Relaxed structures from a DFT study of the Al vacancy at the threading screw (c-type) dislocation in AlN (P63mc)

They can include metastable forms and reference structures, such as a clean host or a free molecule. Learned potentials proposed many of the starting structures, and made any amorphous part.

The defect in the dipole's cell (Al335N336, net moment 1 μB), relaxed in r2SCAN:
671
Lattice="17.0646 -18.8737 2.4891 20.2065 18.8737 -2.4891 0 0 9.9566" pbc="T T T"
N 26.64 11.67 -1.406
N 17.35 11.709 -1.3
N 15.786 14.398 -1.265
N 20.446 11.7 -1.184
N 23.547 11.687 -1.221
N 18.882 14.419 -1.061
Al 14.229 9.913 -1.006
N 21.993 14.404 -1.022
Al 26.668 9.867 -0.869
Al 15.801 7.238 -0.815
Al 25.119 7.174 -0.756
Al 15.768 12.596 -0.793
N 20.425 17.108 -0.754
Al 17.34 9.91 -0.748
Al 23.56 9.879 -0.684
Al 25.113 12.571 -0.661
Al 17.35 4.511 -0.556
Al 18.898 7.201 -0.643
Al 22.01 7.185 -0.623
Al 20.448 9.892 -0.641
Al 18.884 12.597 -0.594
Al 22 12.582 -0.553
Al 20.457 4.496 -0.476
Al 23.574 4.478 -0.543
Al 17.306 15.277 -0.455
Al 20.434 15.276 -0.353
N 34.358 1.807 -0.2
N 4.911 4.513 -0.091
Al 1.794 0.882 0.12
Al 4.892 0.884 0.111
N 7.979 4.627 0.108
Al 26.596 -0.96 0.215
Al 14.12 -0.925 0.201
Al 35.956 0.876 0.181
N 31.204 1.81 0.247
N 9.331 2.083 0.183
N 32.833 4.494 0.232
Al 7.937 0.935 0.265
Al 32.853 0.83 0.377
N 9.601 7.229 0.409
Al 15.768 -3.585 0.494
Al 25.088 -3.594 0.504
Al 6.454 3.604 0.495
N 11.065 -4.511 0.61
N 11.159 4.519 0.597
N 11.161 9.931 0.553
N 29.77 -4.52 0.697
Al 29.635 -1.151 0.734
Al 11.063 1.505 0.679
N 29.732 4.496 0.683
Al 12.665 -3.534 0.829
Al 7.984 6.365 0.816
N 12.711 7.228 0.77
Al 26.626 -6.291 0.883
Al 28.127 -3.687 0.924
Al 9.45 3.782 0.892
N 28.19 7.18 0.875
N 14.257 9.935 0.897
N 28.116 1.899 1.02
N 12.873 1.97 1.045
Al 31.351 3.597 0.975
N 26.634 9.866 1.033
N 7.974 -4.495 1.07
N 31.298 -1.826 1.065
N 26.617 4.51 1.109
N 14.284 4.567 1.103
N 15.817 7.23 1.087
N 25.085 7.183 1.145
N 15.794 12.659 1.106
Al 11.129 -6.296 1.187
N 9.556 -1.745 1.238
Al 11.12 6.323 1.175
N 17.356 9.927 1.152
N 23.542 9.891 1.219
N 25.088 12.589 1.242
Al 9.571 -9.006 1.327
Al 29.735 -6.275 1.3
Al 29.76 1.288 1.343
N 17.35 4.482 1.345
Al 29.78 6.281 1.282
N 18.902 7.194 1.259
N 21.999 7.181 1.279
Al 12.674 9.026 1.328
N 20.449 9.9 1.261
N 18.899 12.622 1.307
N 21.994 12.602 1.348
N 4.894 -4.482 1.365
N 20.45 4.473 1.428
N 23.55 4.465 1.359
N 17.341 15.337 1.44
Al 9.561 -3.627 1.526
N 6.42 -1.779 1.546
N 25.116 1.756 1.54
Al 28.195 3.66 1.545
Al 28.221 8.969 1.471
Al 14.216 11.732 1.497
N 20.44 15.308 1.546
Al 8.013 -6.311 1.563
Al 31.254 -3.562 1.615
N 15.774 1.754 1.58
Al 12.706 3.692 1.564
Al 26.659 6.299 1.636
Al 14.237 6.36 1.583
Al 15.782 9.03 1.636
N 3.336 -1.771 1.695
N 34.332 -1.747 1.698
N 18.889 1.769 1.663
N 22.005 1.764 1.659
Al 25.103 8.974 1.722
Al 26.649 11.642 1.676
Al 17.334 6.307 1.818
Al 18.885 9.002 1.811
Al 21.998 8.986 1.84
Al 17.32 11.721 1.775
Al 15.722 14.461 1.79
Al 6.462 -3.615 1.933
Al 15.776 3.614 1.917
Al 25.116 3.591 1.927
Al 20.445 6.293 1.91
Al 23.556 6.282 1.85
Al 20.436 11.692 1.892
Al 23.549 11.678 1.857
N 17.305 -0.931 1.987
N 20.427 -0.927 1.966
N 23.528 -0.937 1.978
N 1.786 0.923 2.022
N 4.894 0.93 2.018
Al 18.868 14.396 2.02
Al 3.347 -3.604 2.099
N 14.097 -0.975 2.122
N 26.558 -0.946 2.065
N 7.941 0.943 2.13
N 35.937 0.924 2.076
Al 18.889 3.603 2.069
Al 22.004 3.594 2.073
Al 21.991 14.379 2.055
Al 7.871 -0.884 2.241
Al 10.66 -0.713 2.215
Al 14.141 0.949 2.188
Al 26.669 0.899 2.165
N 18.872 -3.615 2.255
N 21.99 -3.614 2.264
N 29.311 -0.299 2.338
Al 17.323 0.911 2.332
Al 23.564 0.902 2.32
N 32.793 0.885 2.262
Al 20.426 17.074 2.315
N 18.861 -14.379 2.356
N 20.429 -6.296 2.438
N 15.751 -3.622 2.391
N 25.107 -3.613 2.405
Al 32.682 -1.014 2.385
Al 1.781 -0.912 2.408
Al 4.882 -0.912 2.358
Al 35.915 -0.918 2.421
Al 20.445 0.908 2.353
N 10.968 1.002 2.438
N 6.471 3.627 2.402
N 15.739 -14.385 2.461
N 17.308 -11.696 2.533
N 20.423 -11.678 2.498
N 18.869 -8.994 2.528
N 17.314 -6.307 2.495
N 23.551 -6.293 2.529
N 23.525 -11.631 2.614
N 15.758 -9.015 2.644
N 21.982 -8.972 2.557
N 14.191 -11.696 2.712
N 25.11 -8.963 2.738
N 14.205 -6.347 2.698
N 12.635 -3.687 2.735
Al 15.744 -1.77 2.727
Al 18.873 -1.782 2.656
Al 21.983 -1.782 2.661
Al 3.343 1.781 2.7
N 8.028 6.34 2.716
N 26.671 -6.262 2.785
N 28.222 -3.551 2.771
Al 25.065 -1.775 2.757
Al 6.429 1.79 2.791
N 9.554 3.706 2.752
Al 17.316 -15.301 2.909
Al 20.42 -15.293 2.877
N 12.641 -9.005 2.898
Al 20.433 -4.477 2.906
Al 34.385 1.734 2.851
N 31.287 3.539 2.871
N 11.085 -11.693 3.015
Al 17.328 -4.483 2.966
Al 23.544 -4.474 2.985
Al 28.143 -1.676 3.023
Al 4.905 4.492 2.983
Al 14.214 -15.31 3.084
Al 18.875 -12.599 3.052
Al 21.974 -12.577 3.092
Al 20.429 -9.883 3.116
Al 18.882 -7.186 3.073
Al 21.983 -7.169 3.096
N 11.082 -6.312 3.09
Al 9.493 1.859 3.059
N 11.161 6.295 3.076
Al 15.771 -12.607 3.159
Al 17.331 -9.905 3.157
Al 23.525 -9.849 3.227
N 9.534 -9.003 3.227
Al 15.787 -7.215 3.2
N 29.783 -6.207 3.2
Al 14.241 -4.544 3.18
N 29.7 0.912 3.171
Al 7.978 4.536 3.237
N 29.744 6.251 3.182
N 12.711 8.997 3.229
Al 14.225 -9.908 3.34
Al 25.095 -7.157 3.273
Al 26.655 -4.44 3.261
Al 12.723 -1.961 3.319
Al 32.874 4.454 3.319
Al 12.673 -12.603 3.408
N 9.42 -3.731 3.395
Al 31.38 1.728 3.367
N 28.182 3.555 3.447
N 28.195 8.958 3.372
N 14.262 11.706 3.393
Al 26.642 -9.848 3.48
Al 12.677 -7.212 3.486
N 7.954 -6.339 3.464
N 12.676 3.537 3.463
N 14.252 6.289 3.478
N 26.642 6.26 3.538
Al 9.569 7.215 3.479
N 15.805 8.998 3.535
Al 11.123 -9.907 3.635
Al 28.198 -7.138 3.594
N 31.311 -3.359 3.563
N 25.089 8.964 3.624
Al 11.129 9.922 3.628
N 26.634 11.654 3.578
Al 11.099 -4.521 3.676
Al 11.078 4.513 3.693
N 17.349 6.279 3.718
N 18.9 8.987 3.712
N 21.997 8.979 3.743
N 17.356 11.702 3.673
N 15.818 14.411 3.687
Al 9.565 -7.22 3.847
Al 29.737 -4.384 3.772
N 6.423 -3.582 3.843
N 10.959 -1.377 3.806
N 15.792 3.571 3.809
N 25.098 3.553 3.828
Al 29.787 4.463 3.767
N 20.448 6.274 3.811
N 23.545 6.262 3.752
N 20.447 11.698 3.795
N 23.546 11.688 3.759
Al 12.666 7.213 3.857
N 18.896 14.415 3.923
N 3.332 -3.574 4
N 18.894 3.576 3.968
N 21.998 3.568 3.973
Al 28.227 7.166 3.955
Al 14.224 9.915 3.973
N 22.001 14.404 3.957
N 7.896 -0.87 4.087
N 14.138 0.87 4.104
N 26.672 0.86 4.051
Al 26.665 9.856 4.115
Al 7.963 -4.602 4.185
Al 9.282 -2.059 4.217
N 17.32 0.878 4.226
N 23.564 0.872 4.22
Al 28.243 1.8 4.196
Al 14.206 4.503 4.156
Al 26.678 4.48 4.199
Al 15.778 7.209 4.162
Al 25.114 7.173 4.227
Al 17.335 9.902 4.227
Al 15.782 12.602 4.168
N 20.461 17.113 4.219
N 1.779 -0.878 4.307
N 4.87 -0.878 4.258
N 35.933 -0.868 4.313
N 32.757 -0.843 4.319
N 20.446 0.88 4.253
Al 12.489 1.783 4.271
Al 18.889 7.195 4.334
Al 20.445 9.89 4.337
Al 23.558 9.879 4.296
Al 25.115 12.572 4.318
Al 4.894 -4.508 4.443
Al 17.323 4.501 4.419
Al 23.568 4.481 4.438
Al 22.005 7.184 4.355
Al 18.887 12.593 4.385
Al 22.001 12.582 4.426
Al 20.447 4.494 4.503
Al 17.33 15.293 4.515
N 15.811 -1.827 4.623
N 18.901 -1.811 4.556
N 22.018 -1.807 4.563
N 3.362 1.809 4.601
Al 15.721 1.808 4.6
Al 25.152 1.782 4.613
Al 20.447 15.279 4.621
Al 6.424 -1.811 4.683
N 25.154 -1.802 4.66
Al 34.349 -1.784 4.745
N 6.506 1.812 4.693
Al 18.88 1.807 4.73
Al 22.014 1.799 4.732
N 17.304 -15.271 4.809
N 20.422 -15.261 4.778
N 20.449 -4.497 4.807
Al 3.335 -1.808 4.778
Al 31.127 -1.636 4.824
N 34.369 1.806 4.754
N 17.333 -4.513 4.866
N 23.58 -4.49 4.887
N 28.359 -1.793 4.861
N 9.685 1.865 4.917
N 4.931 4.503 4.887
N 14.181 -15.291 4.979
N 18.873 -12.582 4.953
N 21.989 -12.563 4.994
N 20.438 -9.881 5.018
N 18.885 -7.198 4.975
N 22.004 -7.179 4.998
Al 20.456 -0.885 5.044
N 15.752 -12.596 5.059
N 17.325 -9.908 5.058
N 23.554 -9.857 5.128
N 15.784 -7.244 5.101
N 14.266 -4.624 5.077
Al 17.356 -0.883 5.059
Al 23.576 -0.882 5.067
Al 26.765 -0.933 5.148
Al 1.801 0.883 5.099
Al 4.924 0.882 5.099
N 8.053 4.527 5.128
Al 17.298 -17.102 5.219
N 14.2 -9.912 5.242
N 25.133 -7.169 5.173
N 26.731 -4.465 5.157
N 12.916 -2.079 5.151
Al 14.311 -0.931 5.228
Al 8.12 0.929 5.196
Al 35.954 0.877 5.159
N 31.23 1.821 5.231
N 32.821 4.483 5.219
N 12.638 -12.611 5.308
Al 18.894 -3.581 5.333
Al 22.005 -3.576 5.34
Al 18.868 -14.399 5.433
N 26.676 -9.866 5.378
N 12.647 -7.224 5.389
Al 32.854 0.9 5.364
N 9.611 7.213 5.377
Al 15.758 -14.415 5.535
N 11.09 -9.917 5.536
N 28.245 -7.168 5.489
Al 20.439 -6.275 5.516
Al 15.794 -3.601 5.456
Al 25.121 -3.567 5.486
Al 6.475 3.587 5.489
N 11.158 9.909 5.528
Al 17.325 -11.708 5.611
Al 20.425 -11.685 5.575
Al 18.881 -8.99 5.605
Al 21.981 -8.967 5.637
Al 17.338 -6.295 5.569
Al 23.548 -6.265 5.61
N 11.088 -4.515 5.575
N 11.179 4.514 5.587
Al 23.518 -11.654 5.7
Al 15.787 -9.022 5.724
N 9.536 -7.219 5.749
N 29.836 -4.441 5.67
Al 11.186 -1.497 5.655
N 29.735 4.483 5.66
Al 14.22 -11.713 5.791
Al 25.093 -8.957 5.815
Al 14.265 -6.359 5.791
Al 28.241 -3.443 5.848
Al 9.579 3.54 5.812
Al 8.02 6.308 5.786
N 12.707 7.211 5.755
Al 26.66 -6.242 5.857
Al 12.799 -3.776 5.863
N 28.195 7.177 5.854
N 14.258 9.913 5.873
Al 12.674 -9.015 5.977
N 9.375 -1.965 6.03
Al 31.324 3.555 5.968
N 14.273 4.499 6.04
N 26.647 9.882 6.014
Al 11.121 -11.711 6.096
N 7.963 -4.561 6.091
Al 29.859 0.672 6.115
N 28.276 1.724 6.074
N 26.666 4.45 6.096
N 15.812 7.207 6.059
N 25.104 7.169 6.127
N 17.361 9.905 6.128
N 15.819 12.605 6.072
Al 11.128 -6.315 6.154
N 12.692 1.75 6.205
Al 11.117 6.301 6.164
N 18.907 7.188 6.236
N 20.455 9.895 6.239
N 23.552 9.888 6.197
N 25.102 12.598 6.218
Al 9.573 -9.013 6.305
Al 29.741 -6.231 6.259
N 4.895 -4.477 6.344
N 17.352 4.484 6.323
N 23.569 4.453 6.341
Al 29.778 6.265 6.26
N 22.007 7.176 6.258
Al 12.674 9.01 6.307
N 18.905 12.61 6.287
N 22.003 12.6 6.326
N 20.459 4.471 6.405
Al 28.226 8.969 6.449
N 17.347 15.32 6.42
Al 9.541 -3.685 6.548
N 25.155 1.724 6.521
N 15.825 1.781 6.505
Al 28.26 3.542 6.512
Al 12.684 3.633 6.497
Al 14.232 6.316 6.537
Al 14.222 11.705 6.465
N 20.453 15.304 6.522
Al 8.008 -6.353 6.565
N 6.473 -1.75 6.579
N 34.465 -1.738 6.639
N 18.909 1.771 6.633
N 22.025 1.759 6.636
Al 26.68 6.264 6.609
Al 15.782 9.01 6.609
Al 31.319 -3.59 6.697
N 3.36 -1.767 6.68
N 31.434 -1.745 6.656
Al 25.117 8.972 6.699
Al 26.673 11.67 6.653
Al 17.337 6.305 6.796
Al 23.567 6.275 6.828
Al 18.892 8.994 6.79
Al 22.006 8.983 6.818
Al 17.334 11.692 6.753
Al 23.562 11.679 6.833
Al 15.778 14.361 6.796
Al 6.47 -3.61 6.912
N 20.46 -0.927 6.946
Al 15.783 3.618 6.894
Al 25.14 3.568 6.903
Al 20.451 6.291 6.888
Al 20.446 11.688 6.87
N 17.353 -0.93 6.965
N 23.589 -0.939 6.965
N 1.807 0.927 7
N 4.936 0.932 6.995
Al 18.897 3.603 7.043
Al 22.015 3.59 7.05
Al 18.883 14.388 6.993
Al 22.005 14.377 7.032
N 17.295 -17.069 7.12
Al 3.356 -3.601 7.081
N 26.787 -1.014 7.053
N 14.308 -0.939 7.092
Al 26.715 0.858 7.132
N 35.957 0.936 7.064
N 8.145 0.978 7.116
N 18.888 -3.616 7.234
N 22.007 -3.615 7.24
Al 8.108 -0.946 7.181
Al 11.577 0.73 7.182
Al 14.37 0.89 7.202
N 32.854 0.995 7.231
N 18.867 -14.382 7.335
Al 4.925 -0.909 7.34
Al 32.961 -0.868 7.323
Al 17.363 0.913 7.305
Al 20.462 0.908 7.33
Al 23.584 0.899 7.305
Al 20.456 17.065 7.303
N 15.737 -14.388 7.437
N 20.437 -6.3 7.416
N 15.774 -3.626 7.363
N 25.13 -3.62 7.378
N 11.285 -0.988 7.407
Al 1.81 -0.909 7.388
Al 35.985 -0.909 7.413
N 6.492 3.623 7.385
N 17.31 -11.698 7.512
N 20.43 -11.684 7.477
N 18.873 -8.998 7.506
N 21.99 -8.982 7.537
N 17.322 -6.312 7.471
N 23.557 -6.294 7.509
N 23.547 -11.662 7.598
N 15.76 -9.016 7.625
Al 18.903 -1.784 7.638
Al 22.015 -1.784 7.637
N 14.188 -11.699 7.692
N 25.113 -8.972 7.714
N 14.219 -6.337 7.692
N 12.692 -3.701 7.723
Al 15.818 -1.787 7.748
Al 25.151 -1.78 7.706
Al 3.369 1.783 7.673
Al 6.5 1.772 7.726
N 9.608 3.69 7.718
N 8.039 6.348 7.679
N 26.681 -6.274 7.752
N 28.281 -3.541 7.763
Al 17.317 -15.301 7.886
Al 20.43 -15.294 7.854
N 12.64 -9.002 7.876
Al 17.341 -4.491 7.941
Al 20.445 -4.479 7.884
Al 34.42 1.781 7.856
N 31.279 3.554 7.867
Al 18.878 -12.6 8.03
N 11.081 -11.694 7.995
Al 23.557 -4.472 7.964
Al 12.755 -1.851 8.025
Al 4.916 4.485 7.964
Al 14.211 -15.308 8.062
Al 15.77 -12.607 8.136
Al 21.983 -12.587 8.073
Al 17.333 -9.906 8.137
Al 20.433 -9.888 8.095
Al 18.887 -7.189 8.052
Al 21.99 -7.174 8.074
N 11.086 -6.289 8.056
N 29.751 0.716 8.068
N 11.164 6.314 8.066
Al 23.535 -9.868 8.203
N 9.537 -8.991 8.206
Al 15.795 -7.215 8.187
Al 25.1 -7.163 8.244
N 29.773 -6.265 8.161
Al 14.269 -4.53 8.207
Al 26.678 -4.451 8.201
Al 28.291 -1.737 8.206
Al 8.004 4.548 8.167
N 29.742 6.253 8.162
N 12.712 9.004 8.207
Al 14.224 -9.908 8.32
Al 31.334 1.742 8.287
Al 9.519 1.967 8.305
Al 32.875 4.462 8.288
N 28.195 8.961 8.35
Al 12.667 -12.61 8.387
N 9.571 -3.531 8.447
N 28.194 3.522 8.408
N 12.824 3.735 8.367
N 14.291 6.343 8.439
N 14.26 11.696 8.367
Al 26.64 -9.868 8.455
Al 12.679 -7.206 8.46
N 7.994 -6.284 8.461
N 26.647 6.25 8.509
Al 9.569 7.216 8.462
N 15.816 9.013 8.51
Al 11.122 -9.907 8.615
Al 28.19 -7.168 8.568
N 31.345 -3.642 8.564
N 25.095 8.966 8.599
Al 11.124 9.911 8.608
Al 11.17 -4.504 8.672
Al 11.146 4.526 8.653
Al 29.778 4.464 8.739
N 17.361 6.288 8.699
N 23.551 6.259 8.729
N 18.903 8.992 8.692
N 21.999 8.979 8.72
Al 9.581 -7.204 8.837
Al 29.728 -4.495 8.769
N 6.453 -3.568 8.804
N 29.779 -0.621 8.809
N 11.282 1.383 8.782
N 25.105 3.537 8.803
N 15.82 3.584 8.804
N 20.454 6.276 8.789
Al 12.681 7.225 8.824
N 18.909 3.576 8.944
N 22.005 3.566 8.949
Al 28.226 7.169 8.931
N 3.351 -3.575 8.98
N 26.659 0.789 9.032
Al 8.042 -4.497 9.143
Al 31.392 -1.819 9.054
N 8.111 -0.868 9.098
N 14.344 0.874 9.05
Al 28.245 1.764 9.101
N 4.927 -0.877 9.233
N 32.944 -0.807 9.192
N 17.369 0.879 9.206
N 20.458 0.878 9.23
N 23.563 0.866 9.202
Al 12.961 2.063 9.187
Al 26.681 4.472 9.165
Al 14.283 4.606 9.154
Al 9.764 -1.777 9.263
N 1.805 -0.881 9.288
N 35.971 -0.88 9.314
Al 4.924 -4.499 9.418
N 18.87 -1.811 9.539
N 21.988 -1.816 9.534
Al 6.529 -1.805 9.598
N 25.088 -1.844 9.598
N 3.343 1.811 9.573
N 6.434 1.829 9.623
Al 15.819 1.814 9.639
Al 25.153 1.774 9.597
Al 3.373 -1.808 9.749
N 15.732 -1.812 9.651
Al 18.907 1.809 9.717
Al 22.018 1.799 9.714
N 17.313 -15.262 9.786
N 20.433 -15.26 9.755
N 17.307 -4.505 9.845
N 20.432 -4.498 9.785
Al 34.394 -1.802 9.75
N 18.874 -12.578 9.931
N 23.552 -4.504 9.865
N 12.552 -1.863 9.883
N 14.2 -15.262 9.961
N 15.756 -12.583 10.037
N 21.992 -12.569 9.974
N 17.318 -9.896 10.037
N 20.433 -9.882 9.996
N 18.874 -7.194 9.954
N 21.991 -7.184 9.975
Al 17.316 -0.881 10.048
Al 20.434 -0.887 10.022
Al 23.539 -0.895 10.034
N 23.547 -9.864 10.102
N 15.759 -7.213 10.085
N 25.11 -7.195 10.146
N 26.654 -4.552 10.101
N 14.188 -4.525 10.099
N 28.124 -2.01 10.096
Al 17.318 -17.091 10.196
N 14.196 -9.904 10.22
N 12.638 -12.603 10.286
Al 18.876 -3.581 10.311
Al 21.986 -3.58 10.319
Al 18.876 -14.396 10.411
N 26.67 -9.871 10.357
N 12.633 -7.213 10.358
Al 15.772 -14.398 10.516
N 11.088 -9.912 10.515
N 28.228 -7.189 10.472
Al 20.43 -6.276 10.493
Al 17.326 -11.698 10.589
Al 20.427 -11.686 10.553
Al 18.877 -8.986 10.583
Al 21.977 -8.97 10.613
Al 17.326 -6.286 10.551
Al 23.535 -6.276 10.585
Al 23.522 -11.658 10.67
Al 15.777 -9.003 10.701
N 9.539 -7.208 10.735
Al 14.22 -11.705 10.767
Al 25.082 -8.971 10.792
Al 14.225 -6.305 10.762
Al 12.671 -9.003 10.953
Al 11.12 -11.707 11.072
N 17.292 -17.067 12.097
